Relaxed point defects in TaPdNi2 (I4/mmm)

Each is one defect in a periodic cell, named by the atoms that it adds and removes. Nearby atoms may have rearranged, and its site needn't be the most stable one. Unless it was free, the lattice is the bulk crystal's, which may come from another functional.

One Ni vacancy (Ni31Pd16Ta16), relaxed in r2SCAN:
63
Lattice="0 -7.5211 -7.4254 -7.5211 0 -7.4254 0 7.5211 -7.4254" pbc="T T T"
Ta -5.645 -1.879 -18.558
Ni -5.656 -3.778 -16.681
Ni -5.659 0.015 -16.733
Ni -5.659 3.746 -16.733
Pd -5.641 -1.866 -14.863
Ta -3.76 0.004 -14.856
Pd -5.646 1.88 -14.859
Pd -5.641 5.627 -14.863
Pd -5.688 -5.641 -14.787
Ta 0 -0.001 -14.793
Pd -1.833 1.88 -14.787
Ni -5.595 -3.715 -12.994
Ni -3.761 -1.88 -12.994
Ni 0 -1.882 -12.986
Ni -5.643 0.002 -12.994
Ni -1.926 -0.045 -12.994
Ni -3.763 1.88 -13.003
Ni -5.643 3.758 -12.994
Ta -5.64 -5.641 -11.196
Pd 0 0.047 -11.202
Ta -1.882 1.88 -11.196
Ta -1.874 -5.641 -11.13
Pd -3.746 -3.761 -11.125
Pd 0 -3.766 -11.13
Ta -5.645 -1.881 -11.133
Ta -1.876 -1.879 -11.133
Pd -3.775 0 -11.125
Ta -5.647 1.88 -11.13
Pd -3.775 3.76 -11.125
Ta -1.876 5.64 -11.133
Ni -1.866 -7.503 -9.256
Ni -3.768 -5.641 -9.29
Ni -1.866 -3.778 -9.256
Ni -3.761 -1.88 -9.282
Ni 0 -1.888 -9.274
Ni -5.656 0.018 -9.256
Ni -1.862 0.015 -9.308
Ni -3.753 1.88 -9.29
Ni 0 1.88 -9.318
Ni -1.862 3.746 -9.308
Ni -3.761 5.641 -9.282
Ni 0 -5.641 -9.246
Ta -3.76 -3.765 -7.43
Ta 0 -3.759 -7.367
Pd -1.88 -1.866 -7.438
Ta -3.762 0.004 -7.43
Ta 0 0.006 -7.433
Pd -1.875 1.88 -7.433
Ta -3.762 3.757 -7.43
Ta 0 3.755 -7.433
Pd -1.88 5.627 -7.438
Ni -1.926 -3.715 -5.569
Ni -3.761 -1.88 -5.569
Ni 0 -1.878 -5.561
Ni -5.595 -0.045 -5.569
Ni -1.878 0.002 -5.569
Ni -3.758 1.88 -5.577
Ni 0 1.88 -5.569
Ni -1.878 3.758 -5.569
Pd 0 -3.808 -3.777
Pd -3.746 0 -3.7
Pd 0 0.005 -3.705
Ni 0 -1.873 -1.848
